Relaxed structures: Fm-3m NbN(100) on Pa-3 SrN2O6(100)

13 cells of NbN(100) on 2 of SrN2O6(100), with [05-1] along [011]; the film is strained by −3.2% and −3.2% in the plane and +1.4% along its normal. The learned potential PET-MAD placed the film on the substrate, for up to three pairs of terminations. DFT then relaxed up to 6 Å on each side of the interface, with the rest of the substrate held and the rest of the film rigid, and the same atoms of each slab alone.

The strained slab of Fm-3m NbN(100) alone (78 N and 78 Nb atoms), relaxed in r2SCAN+rVV10:
156
Lattice="7.684 7.684 0 -7.684 7.684 0 0 0 25.6" pbc="T T F"
N -1.623 9.797 6.722
N -2.209 12.763 6.747
N 0.147 0.926 6.814
N -0.433 3.886 6.773
N 2.517 4.486 6.783
N -3.982 6.263 6.818
N -1.027 6.842 6.809
N 1.921 7.438 6.845
N 4.873 8.027 6.798
N -4.586 9.211 6.776
N 1.333 10.394 6.79
N 4.286 10.987 6.763
N 0.751 13.348 6.824
Nb -1.63 2.131 7.138
Nb 1.333 2.715 7.142
Nb -2.211 5.053 7.144
Nb 3.713 6.24 7.15
Nb -2.796 8.051 7.136
Nb 0.132 8.641 7.147
Nb -3.379 10.981 7.108
Nb -0.461 11.562 7.122
Nb 0.734 5.645 7.16
Nb 6.64 6.84 7.153
Nb -5.754 7.446 7.168
Nb 3.119 9.228 7.154
Nb 2.528 12.151 7.155
Nb 0.156 0.935 9.145
Nb -0.439 3.895 9.142
Nb 2.511 4.48 9.132
Nb -3.988 6.251 9.145
Nb -1.031 6.848 9.14
Nb 1.927 7.438 9.145
Nb 4.883 8.025 9.143
Nb -4.576 9.208 9.13
Nb -1.618 9.8 9.119
Nb 1.337 10.391 9.138
Nb 4.287 10.983 9.145
Nb -2.215 12.761 9.124
Nb 0.741 13.352 9.143
N -1.618 2.116 9.311
N 1.333 2.707 9.317
N -2.214 5.075 9.319
N 0.743 5.671 9.338
N 3.693 6.254 9.326
N 6.656 6.848 9.331
N -5.757 7.435 9.347
N -2.805 8.025 9.309
N 0.156 8.616 9.323
N 3.109 9.206 9.331
N -3.396 10.983 9.276
N -0.437 11.578 9.292
N 2.51 12.167 9.332
N -4.573 9.217 11.344
N -1.625 9.805 11.312
N -2.213 12.75 11.326
N 0.15 0.935 11.384
N -0.438 3.889 11.364
N 2.522 4.478 11.351
N -3.982 6.258 11.385
N -1.033 6.848 11.373
N 1.924 7.438 11.4
N 4.88 8.027 11.374
N 1.328 10.393 11.364
N 4.29 10.985 11.363
N 0.74 13.344 11.387
Nb -1.622 2.12 11.815
Nb 1.344 2.713 11.812
Nb -2.211 5.074 11.813
Nb 0.745 5.659 11.812
Nb 3.709 6.242 11.811
Nb 6.647 6.833 11.812
Nb -5.755 7.446 11.812
Nb -2.803 8.045 11.811
Nb 0.136 8.629 11.812
Nb 3.106 9.213 11.813
Nb -3.386 10.982 11.811
Nb -0.455 11.565 11.811
Nb 2.514 12.16 11.814
Nb 0.154 0.936 13.93
N -1.619 2.119 13.93
N 1.337 2.71 13.93
Nb -0.437 3.892 13.93
Nb 2.519 4.483 13.93
N -2.21 5.074 13.93
N 0.745 5.665 13.93
Nb -3.983 6.256 13.93
N 3.701 6.256 13.93
Nb -1.028 6.847 13.93
N 6.656 6.847 13.93
N -5.756 7.438 13.93
Nb 1.928 7.438 13.93
N -2.801 8.029 13.93
Nb 4.883 8.029 13.93
N 0.154 8.62 13.93
Nb -4.574 9.211 13.93
N 3.11 9.211 13.93
Nb -1.619 9.803 13.93
Nb 1.337 10.394 13.93
N -3.392 10.985 13.93
Nb 4.292 10.985 13.93
N -0.437 11.576 13.93
N 2.519 12.167 13.93
Nb -2.21 12.758 13.93
Nb 0.745 13.349 13.93
N 0.154 0.934 16.111
N -0.437 3.889 16.111
N 2.519 4.48 16.111
N -3.983 6.253 16.111
N -1.028 6.844 16.111
N 1.927 7.435 16.111
N 4.883 8.027 16.111
N -4.574 9.209 16.111
N -1.619 9.8 16.111
N 1.336 10.391 16.111
N 4.292 10.982 16.111
N -2.21 12.755 16.111
N 0.745 13.346 16.111
Nb -1.619 2.116 16.342
Nb 1.336 2.708 16.342
Nb -2.21 5.072 16.342
Nb 0.745 5.663 16.342
Nb 3.701 6.254 16.342
Nb 6.656 6.845 16.342
Nb -5.756 7.436 16.342
Nb -2.801 8.027 16.342
Nb 0.154 8.618 16.342
Nb 3.11 9.209 16.342
Nb -3.392 10.983 16.342
Nb -0.437 11.574 16.342
Nb 2.519 12.165 16.342
Nb 0.163 0.926 18.279
Nb -0.428 3.882 18.279
Nb 2.527 4.473 18.279
Nb -3.974 6.246 18.279
Nb -1.019 6.837 18.279
Nb 1.936 7.428 18.279
Nb 4.892 8.019 18.279
Nb -4.565 9.202 18.279
Nb -1.61 9.793 18.279
Nb 1.345 10.384 18.279
Nb 4.301 10.975 18.279
Nb -2.201 12.748 18.279
Nb 0.754 13.339 18.279
N -1.609 2.11 18.587
N 1.346 2.701 18.587
N -2.201 5.065 18.587
N 0.755 5.656 18.587
N 3.71 6.247 18.587
N 6.666 6.838 18.587
N -5.747 7.429 18.587
N -2.792 8.02 18.587
N 0.164 8.612 18.587
N 3.119 9.203 18.587
N -3.383 10.976 18.587
N -0.427 11.567 18.587
N 2.528 12.158 18.587
